Relaxed point defects in BeSiP2 (I-42d)

Each is one defect in a periodic cell, named by the atoms that it adds and removes. Nearby atoms may have rearranged, and its site needn't be the most stable one. Unless it was free, the lattice is the bulk crystal's, which may come from another functional.

One Si vacancy (Be16P32Si15), relaxed in r2SCAN:
63
Lattice="-10.2343 0 0 0 -10.2343 0 15.3514 15.3514 10.2001" pbc="T T T"
Si -2.563 -7.675 0.01
Si -2.585 -2.52 0
Be -5.118 0.015 0.012
P 1.229 -3.852 1.248
P -6.325 -6.402 1.275
P -1.208 -6.411 1.286
P -3.907 -3.84 1.271
P -6.337 -1.283 1.273
P -1.21 -1.287 1.271
P -3.916 1.29 1.297
P 1.212 1.276 1.264
Si -2.569 -5.128 2.549
Si 2.554 -5.131 2.544
Be -5.128 -2.566 2.543
Be -0.018 -2.6 2.511
Si -2.56 -0.016 2.547
Si 2.522 -0.031 2.546
Be -0.003 2.516 2.564
Be -5.133 2.56 2.574
P -1.282 -3.791 3.815
P 3.829 -3.779 3.823
P -3.851 -1.357 3.819
P 1.209 -1.395 3.784
P -1.248 1.266 3.848
P -3.827 3.749 3.842
P 1.258 3.757 3.836
P 3.794 1.312 3.856
Be 2.674 2.701 5.02
Be -2.554 -2.567 5.079
Be 2.524 -2.56 5.082
P 0.103 0.016 5.116
Si 5.13 0.002 5.109
Be -2.499 2.548 5.121
Si -0.029 5.098 5.124
Si 5.126 5.12 5.104
P 8.914 8.968 6.292
P 6.485 1.278 6.372
P 8.959 3.78 6.423
P 3.774 3.854 6.412
P 1.35 6.387 6.37
P 6.477 6.394 6.377
P 3.753 8.96 6.356
Si 10.52 2.443 7.516
Si 5.145 2.557 7.648
Be 7.712 5.089 7.638
Si 10.237 7.688 7.613
Be 7.742 10.254 7.63
Be 2.542 5.127 7.691
Si 5.122 7.675 7.651
Be 2.702 10.131 7.802
P 6.413 3.903 8.925
P 3.841 6.337 8.932
P 8.963 6.343 8.909
P 6.421 9.036 8.896
P 11.496 9.037 8.924
P 3.843 11.482 8.939
P 9.039 11.483 8.856
P 11.487 3.932 8.951
Si 7.679 7.677 10.188
Be 5.131 10.217 10.196
Be 10.211 10.258 10.191
Si 7.719 12.765 10.156
Be 5.12 15.343 10.196
